Relaxed crystal structures

Rb2ThO3 (C2/m), relaxed in r2SCAN:
{"group": "C2/m", "cell": {"a": 6.531, "b": 11.26, "c": 6.976, "beta": 108.66}, "sites": [["Th", "4g", 0, 0.1672, 0], ["Rb", "2b", 0, 0.5, 0], ["Rb", "2c", 0, 0, 0.5], ["Rb", "4h", 0, 0.6556, 0.5], ["O", "4i", 0.1707, 0, 0.1868], ["O", "8j", 0.2633, 0.3023, 0.1895]]}

Cs2ThO3 (Cmc21), relaxed in r2SCAN:
{"group": "Cmc2_1", "cell": {"a": 11.764, "b": 7.722, "c": 6.683}, "sites": [["Th", "4a", 0, 0.094, 0.25], ["Cs", "8b", 0.1637, 0.6353, 0.2103], ["O", "4a", 0, 0.3621, 0.3233], ["O", "8b", 0.1208, 0.0199, 0.988]]}

Bi2ThO5 (C2/m), relaxed in r2SCAN:
{"group": "C2/m", "cell": {"a": 5.712, "b": 5.677, "c": 8.377, "beta": 103.17}, "sites": [["Bi", "4i", 0.3394, 0, 0.6758], ["Th", "2a", 0, 0, 0], ["O", "2c", 0, 0, 0.5], ["O", "8j", 0.2147, 0.2405, 0.8331]]}

ThPo2O6 (Immm), relaxed in r2SCAN:
{"group": "Immm", "cell": {"a": 3.902, "b": 5.491, "c": 11.661}, "sites": [["Th", "2a", 0, 0, 0], ["Po", "4i", 0, 0, 0.3306], ["O", "4h", 0, 0.2474, 0.5], ["O", "8l", 0, 0.2531, 0.1712]]}

Th2PoO6 (Imm2), relaxed in r2SCAN:
{"group": "Imm2", "cell": {"a": 5.551, "b": 11.778, "c": 3.967}, "sites": [["Th", "4d", 0, 0.3328, 0], ["Po", "2a", 0, 0, 0.0567], ["O", "4c", 0.2455, 0, 0.4794], ["O", "8e", 0.2485, 0.1652, 0.0009]]}

ThPoO4 (I41/a), relaxed in r2SCAN:
{"group": "I4_1/a", "origin": 2, "cell": {"a": 5.531, "c": 11.158}, "sites": [["Th", "4a", 0, 0.25, 0.125], ["Po", "4b", 0, 0.25, 0.625], ["O", "16f", 0.2312, 0.0028, 0.7377]]}

Th2PoO6 (Imm2), relaxed in PBEsol:
{"group": "Imm2", "cell": {"a": 5.516, "b": 11.708, "c": 3.923}, "sites": [["Th", "4d", 0, 0.3335, 0], ["Po", "2a", 0, 0, 0.0369], ["O", "4c", 0.2457, 0, 0.4878], ["O", "8e", 0.2486, 0.1651, 0.0003]]}

CeThPoO6 (Cm), relaxed in r2SCAN:
{"group": "Im", "cell": {"a": 3.921, "b": 5.494, "c": 11.652, "beta": 90.11}, "sites": [["Po", "2a", 0.042, 0, 0], ["Th", "2a", -0.0042, 0, 0.3289], ["Ce", "2a", -0.0056, 0, 0.6635], ["O", "4b", 0.4795, 0.247, -0.0012], ["O", "4b", -0.0039, 0.2511, 0.1593], ["O", "4b", -0.0035, 0.2466, 0.8277]]}
